Relaxed crystal structures

MgZrBi (P4/nmm), relaxed in PBEsol:
{"group": "P4/nmm", "origin": 2, "cell": {"a": 4.374, "c": 7.485}, "sites": [["Mg", "2c", 0.25, 0.25, 0.3092], ["Zr", "2a", 0.75, 0.25, 0], ["Bi", "2c", 0.25, 0.25, 0.7051]]}

HoMgCd (P-62m), relaxed in r2SCAN:
{"group": "P-62m", "cell": {"a": 7.355, "c": 4.705}, "sites": [["Ho", "3f", 0.4253, 0, 0], ["Mg", "3g", 0.7605, 0, 0.5], ["Cd", "1a", 0, 0, 0], ["Cd", "2d", "1/3", "2/3", 0.5]]}

SmMgCo (Cmcm), relaxed in r2SCAN:
{"group": "Cmcm", "cell": {"a": 4.022, "b": 17.617, "c": 3.847}, "sites": [["Sm", "4c", 0, 0.0905, 0.25], ["Mg", "4c", 0, 0.2955, 0.25], ["Co", "4c", 0, 0.4675, 0.25]]}

Nd (P-3m1), no spin, relaxed in r2SCAN:
{"group": "P-3m1", "cell": {"a": 11.097, "c": 11.865}, "sites": [["Nd", "6g", 0.337, 0, 0], ["Nd", "2d", "1/3", "2/3", 0.0012], ["Nd", "1b", 0, 0, 0.5], ["Nd", "6h", 0.3324, 0, 0.5], ["Nd", "2d", "1/3", "2/3", 0.499], ["Nd", "6i", 0.1097, 0.8903, 0.2485], ["Nd", "6i", 0.4443, 0.5557, 0.2482], ["Nd", "6i", 0.7772, 0.2228, 0.2518]]}
